Relaxed point defects in Lu6PtCl10 (P-1)

Each is one defect in a periodic cell, named by the atoms that it adds and removes. Nearby atoms may have rearranged, and its site needn't be the most stable one. Unless it was free, the lattice is the bulk crystal's, which may come from another functional.

Pt in place of one Cl atom (Cl29Lu18Pt4, charge -3), relaxed in r2SCAN+rVV10:
51
Lattice="-3.511 4.8981 7.8649 -5.818 3.2913 -7.8603 -11.216 -8.2129 -0.0141" pbc="T T T"
Lu -14.804 -4.167 -5.937
Lu -6.409 2.043 -5.63
Cl -8.136 4.251 -5.019
Cl -12.4 -3.566 -4.581
Pt -4.152 1.972 -4.302
Cl -11.513 2.413 -4.221
Cl -7.913 0.717 -3.721
Cl -11.273 -1.025 -2.765
Cl -15.195 -2.915 -2.363
Cl -7.828 -2.861 -2.335
Cl -10.332 5.292 -2.163
Lu -5.672 1.256 -2.137
Lu -12.77 1.107 -2.026
Cl -7.276 3.444 -1.619
Lu -8.838 -0.593 -1.524
Cl -11.292 -4.534 -1.307
Cl -13.734 3.59 -1.301
Lu -13.117 -2.392 -1.03
Lu -5.718 -2.253 -0.863
Lu -16.374 -0.46 -0.91
Lu -8.145 5.906 -0.811
Cl -10.334 1.637 -0.683
Cl -3.235 1.653 -0.562
Pt -6.742 0.019 -0.066
Pt -13.868 -0.115 -0.024
Pt -20.22 0.004 0.103
Cl -17.023 -2.662 0.487
Cl -10.215 -1.665 0.661
Cl -3.307 -1.744 0.681
Lu -14.921 2.131 0.817
Lu -7.769 2.262 0.788
Lu -12.039 -5.947 0.925
Cl -13.567 -3.756 1.245
Cl -9.307 4.441 1.213
Cl -6.651 -3.59 1.323
Lu -11.822 0.474 1.467
Lu -4.714 0.536 1.512
Lu -7.858 -1.182 1.963
Lu -15.266 -1.047 2.046
Cl -9.974 -4.975 2.138
Cl -12.693 2.837 2.175
Cl -5.739 2.763 2.4
Cl -9.277 1.056 2.721
Cl -12.826 -0.771 3.584
Cl -8.906 -2.328 4.106
Cl -15.709 -2.587 4.319
Cl -12.33 -4.308 4.887
Cl -7.704 3.775 5.126
Lu -13.545 -2.014 5.86
Cl -11.155 -1.159 6.639
Lu -5.335 4.319 6.553

Pt in place of one Cl atom (Cl29Lu18Pt4, charge -2, atomic moments summing to 0.5 μB), loosely relaxed in r2SCAN+rVV10:
51
Lattice="-3.511 4.8981 7.8649 -5.818 3.2913 -7.8603 -11.216 -8.2129 -0.0141" pbc="T T T"
Lu -14.857 -4.222 -6.004
Lu -6.461 2.039 -5.635
Cl -8.169 4.239 -5.01
Cl -12.42 -3.545 -4.771
Pt -4.218 2.023 -4.264
Cl -11.56 2.39 -4.207
Cl -7.951 0.739 -3.704
Cl -11.319 -1.076 -2.743
Cl -15.009 -2.825 -2.405
Cl -7.856 -2.89 -2.304
Cl -10.313 5.3 -2.171
Lu -5.715 1.249 -2.094
Lu -12.744 1.116 -2.011
Cl -7.277 3.452 -1.583
Lu -8.848 -0.597 -1.528
Cl -11.355 -4.547 -1.315
Cl -13.704 3.616 -1.332
Lu -16.118 -0.552 -1.214
Lu -13 -2.344 -0.896
Lu -5.734 -2.235 -0.879
Lu -8.142 5.921 -0.782
Cl -10.354 1.624 -0.677
Cl -3.264 1.667 -0.54
Pt -13.864 -0.057 0.023
Pt -6.785 -0.003 -0.033
Pt -20.283 0.004 0.097
Cl -16.924 -2.636 0.366
Cl -10.273 -1.694 0.655
Cl -3.333 -1.743 0.677
Lu -14.769 2.25 0.81
Lu -7.784 2.252 0.81
Lu -12.085 -5.955 0.943
Cl -9.292 4.442 1.232
Cl -13.563 -3.71 1.328
Cl -6.68 -3.597 1.3
Lu -11.789 0.484 1.499
Lu -4.745 0.526 1.518
Lu -7.89 -1.214 1.983
Lu -15.229 -1.109 2.034
Cl -9.989 -5.025 2.148
Cl -12.622 2.878 2.197
Cl -5.743 2.794 2.365
Cl -9.3 1.025 2.745
Cl -12.834 -0.765 3.606
Cl -8.933 -2.404 4.153
Cl -15.722 -2.556 4.331
Cl -12.35 -4.32 4.887
Cl -7.732 3.8 5.105
Lu -13.545 -2.013 5.893
Lu -5.367 4.31 6.535
Cl -11.127 -1.225 6.699

Pt in place of one Cl atom (Cl29Lu18Pt4, charge -4, atomic moments summing to 0.5 μB), loosely relaxed in r2SCAN+rVV10:
51
Lattice="-3.511 4.8981 7.8649 -5.818 3.2913 -7.8603 -11.216 -8.2129 -0.0141" pbc="T T T"
Lu -14.83 -4.128 -5.863
Lu -6.36 2.019 -5.594
Cl -8.154 4.246 -5.038
Cl -12.378 -3.457 -4.577
Pt -4.047 1.944 -4.357
Cl -11.52 2.422 -4.236
Cl -7.966 0.742 -3.735
Cl -18.125 -1.042 -2.945
Cl -11.287 -1.023 -2.723
Cl -15.146 -2.977 -2.362
Cl -7.822 -2.838 -2.35
Lu -5.621 1.269 -2.164
Cl -10.326 5.267 -2.143
Lu -12.802 1.097 -1.977
Cl -7.26 3.462 -1.647
Lu -8.821 -0.554 -1.544
Cl -11.3 -4.544 -1.326
Cl -13.755 3.588 -1.31
Lu -13.123 -2.387 -0.967
Lu -5.705 -2.226 -0.883
Lu -16.392 -0.444 -0.869
Lu -8.139 5.901 -0.776
Cl -10.356 1.643 -0.677
Cl -3.214 1.651 -0.575
Pt -6.736 0.027 -0.081
Pt -13.897 -0.129 0.015
Pt -20.209 -0.002 0.118
Cl -17.025 -2.671 0.482
Cl -10.208 -1.659 0.653
Cl -3.31 -1.738 0.666
Lu -7.757 2.268 0.746
Lu -14.995 2.099 0.81
Lu -12.033 -5.966 0.918
Cl -9.308 4.412 1.226
Cl -13.541 -3.789 1.262
Cl -6.661 -3.583 1.285
Lu -11.87 0.458 1.5
Lu -4.719 0.544 1.487
Lu -7.848 -1.178 1.941
Cl -10.007 -4.927 2.143
Lu -15.478 -0.986 2.127
Cl -12.718 2.839 2.163
Cl -5.745 2.772 2.382
Cl -9.259 1.058 2.698
Cl -12.888 -0.736 3.612
Cl -8.874 -2.343 4.082
Cl -15.587 -2.73 4.304
Cl -7.671 3.762 5.107
Lu -13.527 -2.028 5.876
Cl -11.129 -1.141 6.54
Lu -5.309 4.311 6.554

Cl in place of one Lu atom (Cl31Lu17Pt3, charge +2), loosely relaxed in r2SCAN+rVV10:
51
Lattice="-3.511 4.8981 7.8649 -5.818 3.2913 -7.8603 -11.216 -8.2129 -0.0141" pbc="T T T"
Pt -16.931 -4.855 -7.657
Lu -6.809 1.999 -5.705
Cl -8.189 4.25 -5.005
Cl -12.41 -3.984 -4.863
Cl -11.506 2.389 -4.24
Cl -4.868 2.534 -4.152
Cl -14.319 0.431 -3.788
Cl -7.887 0.695 -3.671
Cl -11.274 -0.998 -2.776
Cl -18.414 -0.934 -2.579
Cl -7.97 -2.889 -2.387
Cl -14.598 -2.856 -2.261
Cl -10.323 5.381 -2.088
Lu -5.739 1.211 -2.016
Lu -12.575 1.293 -2.019
Lu -15.833 -0.641 -1.78
Lu -8.884 -0.614 -1.518
Cl -7.242 3.449 -1.412
Cl -13.729 3.539 -1.272
Cl -11.286 -4.478 -1.132
Lu -5.835 -2.316 -0.979
Lu -12.611 -2.172 -0.764
Cl -3.329 1.726 -0.559
Lu -8.23 5.777 -0.598
Cl -10.33 1.693 -0.534
Pt -13.852 -0.055 -0.021
Pt -6.81 -0.067 -0.017
Cl -16.998 -2.204 0.364
Cl -18.015 1.173 0.577
Lu -15.398 1.984 0.606
Cl -10.326 -1.725 0.695
Cl -3.265 -1.703 0.714
Lu -7.861 2.155 0.901
Lu -12.268 -5.73 1.066
Cl -6.789 -3.697 1.138
Cl -13.789 -3.56 1.243
Lu -4.807 0.569 1.541
Cl -9.219 4.489 1.505
Lu -11.765 0.519 1.619
Lu -7.869 -1.338 1.966
Cl -13.06 2.662 1.957
Lu -15.112 -1.3 2.072
Cl -5.764 2.877 2.297
Cl -10.62 -4.94 2.656
Cl -9.328 0.849 2.85
Cl -12.91 -0.863 3.593
Cl -15.606 -2.456 4.568
Cl -7.755 3.905 5.107
Cl -10.747 -1.308 5.885
Lu -13.398 -1.769 6.121
Lu -5.441 4.384 6.54

Cl in place of one Lu atom (Cl31Lu17Pt3, charge -2), loosely relaxed in r2SCAN+rVV10:
51
Lattice="-3.511 4.8981 7.8649 -5.818 3.2913 -7.8603 -11.216 -8.2129 -0.0141" pbc="T T T"
Pt -5.809 3.255 -7.683
Lu -14.986 -4.256 -6.233
Lu -6.682 2.085 -5.459
Cl -12.551 -3.816 -4.968
Cl -4.488 2.582 -4.128
Cl -8.909 1.298 -4.041
Cl -11.28 -0.986 -2.819
Cl -18.107 -1.053 -2.746
Cl -6.334 0.092 -2.713
Cl -8.101 -2.827 -2.315
Cl -14.734 -2.927 -2.192
Cl -10.258 5.149 -2.059
Lu -12.666 1.262 -2.015
Lu -8.772 -0.26 -1.894
Lu -15.706 -0.612 -1.495
Cl -11.382 -4.605 -1.346
Lu -5.8 -2.117 -1.22
Cl -6.93 3.701 -1.17
Lu -12.624 -2.233 -0.79
Cl -10.333 1.786 -0.707
Cl -17.121 1.709 -0.636
Lu -8.263 5.912 -0.637
Cl -3.359 1.611 -0.54
Pt -13.689 0.017 0.026
Pt -6.851 0.046 -0.006
Cl -3.512 -1.845 0.515
Cl -10.304 -1.686 0.627
Cl -17.058 -1.706 0.749
Lu -14.725 2.28 0.84
Lu -12.301 -6.001 0.867
Lu -7.644 2.361 0.915
Cl -6.789 -3.57 1.135
Cl -13.497 -3.582 1.406
Lu -4.697 0.451 1.482
Lu -11.638 0.636 1.502
Cl -9.195 4.535 1.555
Lu -7.954 -1.261 1.817
Lu -14.719 -1.203 2.074
Cl -10.121 -5.166 2.176
Cl -5.423 2.908 2.155
Cl -12.593 2.985 2.195
Cl -9.227 1.001 2.756
Cl -2.371 1.116 2.94
Cl -6.094 -0.593 3.604
Cl -12.582 -0.851 3.7
Cl -8.967 -2.503 4.191
Cl -15.765 -2.501 4.268
Cl -7.369 3.152 4.904
Lu -13.703 -2.139 5.948
Cl -8.222 0.266 6.463
Lu -5.519 4.206 6.48

Cl in place of one Lu atom (Cl31Lu17Pt3, charge -4), loosely relaxed in r2SCAN+rVV10:
51
Lattice="-3.511 4.8981 7.8649 -5.818 3.2913 -7.8603 -11.216 -8.2129 -0.0141" pbc="T T T"
Pt -5.833 3.27 -7.659
Cl -9.176 1.519 -6.983
Cl -12.547 -0.392 -6.434
Lu -15.034 -4.317 -6.175
Lu -6.909 2.219 -5.387
Cl -12.585 -3.879 -4.896
Cl -6.411 -0.063 -4.137
Cl -4.643 2.759 -4.027
Cl -14.752 0.793 -3.543
Cl -8.92 1.79 -3.518
Cl -18.064 -0.922 -2.788
Cl -11.059 -1.01 -2.581
Cl -7.704 -3.175 -2.424
Lu -8.222 -0.499 -2.419
Cl -14.595 -2.91 -2.144
Lu -12.58 1.188 -1.94
Cl -6.753 3.92 -1.506
Lu -15.668 -0.639 -1.446
Cl -11.309 -4.556 -1.293
Cl -13.721 3.509 -1.157
Lu -5.746 -2.342 -0.876
Lu -8.269 5.959 -0.762
Lu -12.539 -2.219 -0.639
Cl -17.105 1.711 -0.567
Cl -3.316 1.724 -0.567
Cl -10.491 1.85 -0.488
Pt -6.865 -0.152 -0.218
Pt -13.692 -0.018 0.108
Lu -7.769 2.197 0.248
Cl -17.09 -1.712 0.773
Lu -12.297 -5.97 0.877
Lu -14.749 2.216 0.919
Cl -9.132 4.325 0.935
Cl -10.483 -1.836 1.119
Lu -4.91 0.571 1.344
Cl -13.561 -3.615 1.475
Lu -11.642 0.617 1.616
Lu -7.983 -1.182 1.815
Cl -5.79 2.975 1.928
Lu -14.776 -1.242 2.118
Cl -10.106 -5.184 2.22
Cl -12.708 2.925 2.442
Cl -9.216 1.085 2.639
Cl -2.521 1.264 2.848
Cl -6.143 -0.626 3.652
Cl -12.698 -0.834 3.777
Cl -15.826 -2.495 4.326
Cl -7.511 3.162 5.148
Cl -4.433 2.081 5.564
Lu -13.717 -2.118 5.992
Lu -5.608 4.255 6.585

Cl in place of one Lu atom (Cl31Lu17Pt3, charge -1, atomic moments summing to 0.6 μB), relaxed in r2SCAN+rVV10:
51
Lattice="-3.511 4.8981 7.8649 -5.818 3.2913 -7.8603 -11.216 -8.2129 -0.0141" pbc="T T T"
Pt -5.798 3.252 -7.682
Lu -14.982 -4.256 -6.216
Lu -6.663 2.097 -5.46
Cl -12.546 -3.828 -4.962
Cl -4.483 2.556 -4.119
Cl -8.918 1.301 -4.036
Cl -11.283 -0.966 -2.836
Cl -18.105 -1.039 -2.749
Cl -6.358 0.055 -2.688
Cl -14.747 -2.9 -2.219
Cl -8.089 -2.795 -2.192
Cl -10.248 5.151 -2.056
Lu -12.663 1.275 -2.015
Lu -8.814 -0.243 -1.923
Lu -15.715 -0.591 -1.493
Cl -11.395 -4.6 -1.342
Lu -5.722 -2.126 -1.185
Cl -6.969 3.652 -1.201
Lu -12.65 -2.23 -0.807
Cl -10.291 1.795 -0.683
Cl -17.117 1.728 -0.612
Lu -8.236 5.919 -0.648
Cl -3.376 1.595 -0.524
Pt -13.684 0.032 0.021
Pt -6.83 0.067 -0.047
Cl -3.512 -1.858 0.519
Cl -10.261 -1.658 0.58
Cl -17.052 -1.715 0.741
Lu -7.775 2.345 0.848
Lu -12.289 -6.003 0.871
Lu -14.72 2.275 0.869
Cl -6.73 -3.506 1.14
Cl -13.517 -3.592 1.383
Lu -4.665 0.426 1.49
Lu -11.652 0.618 1.523
Cl -9.184 4.522 1.554
Lu -7.95 -1.246 1.82
Lu -14.714 -1.215 2.063
Cl -5.557 2.81 2.124
Cl -10.117 -5.159 2.173
Cl -12.581 2.969 2.235
Cl -9.215 0.994 2.758
Cl -2.4 1.106 2.936
Cl -6.088 -0.572 3.583
Cl -12.58 -0.838 3.703
Cl -8.949 -2.47 4.173
Cl -15.751 -2.531 4.253
Cl -7.368 3.151 4.913
Lu -13.699 -2.124 5.952
Cl -8.223 0.268 6.474
Lu -5.493 4.207 6.468

Cl in place of one Lu atom (Cl31Lu17Pt3, charge -3, atomic moments summing to 0.5 μB), loosely relaxed in r2SCAN+rVV10:
51
Lattice="-3.511 4.8981 7.8649 -5.818 3.2913 -7.8603 -11.216 -8.2129 -0.0141" pbc="T T T"
Pt -5.76 3.236 -7.648
Cl -9.008 1.43 -6.967
Lu -15.045 -4.31 -6.075
Cl -12.816 -0.504 -6.067
Lu -6.646 1.757 -5.596
Cl -12.587 -3.922 -4.849
Cl -4.553 2.366 -4.078
Cl -6.73 -0.754 -3.988
Cl -8.614 1.795 -3.631
Cl -18.044 -0.878 -2.777
Cl -11.257 -0.82 -2.694
Cl -8.273 -3.082 -2.192
Cl -14.675 -2.801 -2.173
Lu -8.591 -0.356 -2.223
Cl -10.265 5.176 -2.039
Lu -5.85 -2.103 -1.901
Lu -12.663 1.428 -1.89
Lu -15.679 -0.499 -1.444
Cl -6.804 3.753 -1.401
Cl -11.453 -4.572 -1.255
Lu -8.14 5.965 -0.796
Lu -12.585 -2.109 -0.703
Cl -3.319 1.597 -0.596
Cl -17.147 1.774 -0.502
Cl -10.366 1.948 -0.486
Pt -6.798 -0.253 -0.254
Pt -13.694 0.121 0.111
Lu -7.711 2.12 0.454
Cl -17.021 -1.689 0.726
Lu -12.347 -6.047 0.945
Cl -10.381 -1.692 0.875
Lu -14.849 2.32 0.971
Lu -4.759 0.369 1.335
Cl -8.772 4.516 1.281
Cl -13.53 -3.55 1.381
Lu -11.663 0.713 1.629
Lu -7.875 -1.313 1.802
Cl -5.625 2.8 1.864
Lu -14.721 -1.21 2.104
Cl -10.234 -5.244 2.36
Cl -12.827 2.965 2.455
Cl -9.134 1.015 2.691
Cl -2.661 1.401 2.869
Cl -6.009 -0.651 3.622
Cl -12.603 -0.852 3.737
Cl -15.703 -2.526 4.306
Cl -9.013 -2.237 4.358
Cl -7.21 3.462 4.754
Lu -13.707 -2.043 6.032
Lu -5.507 4.195 6.595
Cl -8.134 0.482 6.724

Cl in place of one Pt atom (Cl31Lu18Pt2, charge +1), loosely relaxed in r2SCAN+rVV10:
51
Lattice="-3.511 4.8981 7.8649 -5.818 3.2913 -7.8603 -11.216 -8.2129 -0.0141" pbc="T T T"
Lu -15.03 -4.4 -6.473
Lu -6.836 2.107 -5.909
Cl -15.984 -2.132 -5.696
Cl -12.744 -3.983 -5.055
Cl -4.748 2.523 -4.335
Cl -11.555 2.453 -4.212
Cl -7.867 0.901 -3.714
Cl -18.236 -1.035 -2.795
Cl -11.279 -1.047 -2.844
Cl -7.921 -2.929 -2.264
Cl -14.799 -3.032 -2.24
Lu -12.659 1.207 -2.015
Lu -5.77 1.286 -2.037
Lu -15.719 -0.685 -1.562
Lu -8.866 -0.581 -1.562
Cl -7.062 3.705 -1.355
Cl -11.25 -4.677 -1.326
Cl -13.824 3.596 -1.307
Lu -5.807 -2.233 -0.899
Lu -12.685 -2.32 -0.843
Cl -17.223 1.654 -0.668
Lu -8.309 6.025 -0.744
Cl -10.284 1.717 -0.648
Cl -3.318 1.756 -0.649
Pt -13.721 -0.062 0.005
Pt -6.819 0.029 -0.025
Cl -9.329 8.184 0.006
Cl -17.22 -1.784 0.639
Cl -10.259 -1.744 0.642
Lu -12.23 -6.054 0.738
Cl -3.317 -1.686 0.659
Lu -7.852 2.278 0.829
Lu -14.735 2.196 0.887
Cl -6.72 -3.632 1.296
Cl -9.284 4.642 1.317
Cl -13.479 -3.735 1.351
Lu -4.823 0.656 1.549
Lu -11.684 0.551 1.552
Lu -14.765 -1.312 2.025
Lu -7.878 -1.235 1.996
Cl -5.744 3.004 2.227
Cl -12.624 2.901 2.255
Cl -9.267 1.014 2.828
Cl -2.304 1.003 2.786
Cl -12.674 -0.932 3.71
Cl -8.986 -2.479 4.197
Cl -15.793 -2.553 4.326
Cl -7.799 3.953 5.046
Cl -4.555 2.102 5.688
Lu -13.707 -2.143 5.902
Lu -5.514 4.369 6.464

Cl in place of one Pt atom (Cl31Lu18Pt2, charge -1), loosely relaxed in r2SCAN+rVV10:
51
Lattice="-3.511 4.8981 7.8649 -5.818 3.2913 -7.8603 -11.216 -8.2129 -0.0141" pbc="T T T"
Cl -9.196 1.2 -7.204
Lu -14.919 -4.471 -6.611
Lu -7.005 2.154 -5.978
Cl -16.062 -2.265 -5.782
Cl -12.761 -3.953 -5.009
Cl -8.095 4.3 -4.812
Cl -4.837 2.531 -4.449
Cl -11.52 2.398 -4.164
Cl -7.88 0.859 -3.721
Cl -11.295 -1.126 -2.761
Cl -7.892 -2.873 -2.252
Cl -15.075 -2.878 -2.245
Lu -5.711 1.287 -2.116
Lu -12.751 1.113 -2.022
Lu -8.81 -0.53 -1.486
Lu -16.059 -0.566 -1.374
Cl -13.866 3.538 -1.367
Cl -6.993 3.712 -1.348
Cl -11.31 -4.717 -1.248
Cl -3.355 2.072 -1.024
Lu -12.91 -2.366 -0.901
Lu -5.743 -2.235 -0.887
Lu -8.132 6.12 -0.767
Cl -10.337 1.652 -0.679
Pt -13.832 -0.09 0.03
Cl -0.01 -0.003 -0.003
Pt -6.696 0.059 -0.037
Cl -10.194 -1.69 0.674
Lu -12.431 -6.151 0.752
Lu -14.785 2.202 0.884
Lu -7.622 2.334 0.897
Cl -17.175 -2.057 0.953
Cl -9.233 4.688 1.24
Cl -13.56 -3.744 1.341
Cl -6.684 -3.578 1.351
Lu -4.467 0.531 1.37
Lu -11.719 0.493 1.482
Lu -7.778 -1.144 2.02
Lu -14.817 -1.31 2.108
Cl -12.638 2.835 2.25
Cl -5.448 2.866 2.215
Cl -9.238 1.091 2.756
Cl -12.658 -0.891 3.718
Cl -9.015 -2.444 4.165
Cl -15.716 -2.559 4.429
Cl -12.447 -4.334 4.819
Cl -7.791 3.92 4.982
Cl -4.508 2.237 5.784
Lu -13.551 -2.185 5.966
Lu -5.654 4.455 6.604
Cl -11.342 -1.271 7.197

Cl in place of one Pt atom (Cl31Lu18Pt2, charge -3), relaxed in r2SCAN+rVV10:
51
Lattice="-3.511 4.8981 7.8649 -5.818 3.2913 -7.8603 -11.216 -8.2129 -0.0141" pbc="T T T"
Cl -6.02 2.76 -7.087
Lu -14.826 -4.403 -6.708
Cl -12.351 -0.205 -6.364
Cl -15.832 -2.199 -5.677
Lu -7.118 1.495 -5.06
Cl -12.698 -3.883 -4.999
Cl -4.673 2.507 -4.312
Cl -9.396 1.294 -3.924
Cl -11.189 -1.086 -2.603
Cl -7.521 -3.077 -2.435
Lu -8.304 -0.581 -2.397
Cl -14.968 -2.946 -2.129
Lu -5.47 1.134 -2.129
Cl -10.251 5.311 -2.07
Lu -12.69 1.149 -2.009
Lu -15.986 -0.534 -1.477
Cl -6.995 3.692 -1.53
Cl -11.334 -4.533 -1.388
Cl -13.679 3.597 -1.199
Lu -8.073 6.172 -0.881
Lu -12.816 -2.315 -0.788
Lu -5.621 -2.259 -0.826
Cl -3.203 1.715 -0.577
Cl -10.504 1.914 -0.53
Pt -6.836 -0.031 -0.208
Pt -13.832 -0.025 0.011
Lu -7.952 2.233 0.497
Lu -11.976 -6.128 0.62
Cl -3.258 -1.693 0.603
Cl -17.206 -2.073 0.942
Lu -14.83 2.222 0.877
Cl -10.497 -1.844 0.955
Cl -13.524 -3.75 1.349
Cl -9.161 4.608 1.343
Lu -11.752 0.507 1.517
Lu -4.895 0.58 1.485
Lu -8.061 -1.2 1.784
Lu -14.859 -1.303 2.043
Cl -5.87 2.894 2.083
Cl -12.668 2.875 2.39
Cl -9.304 1.097 2.618
Cl -2.308 0.898 2.686
Cl -12.734 -0.829 3.684
Cl -6.309 -0.393 3.654
Cl -15.824 -2.486 4.248
Cl -9.005 -2.433 4.205
Cl -12.259 -4.449 4.73
Cl -7.536 3.786 5.102
Lu -13.571 -2.237 5.964
Lu -5.192 4.415 6.453
Cl -11.23 -1.153 7.193
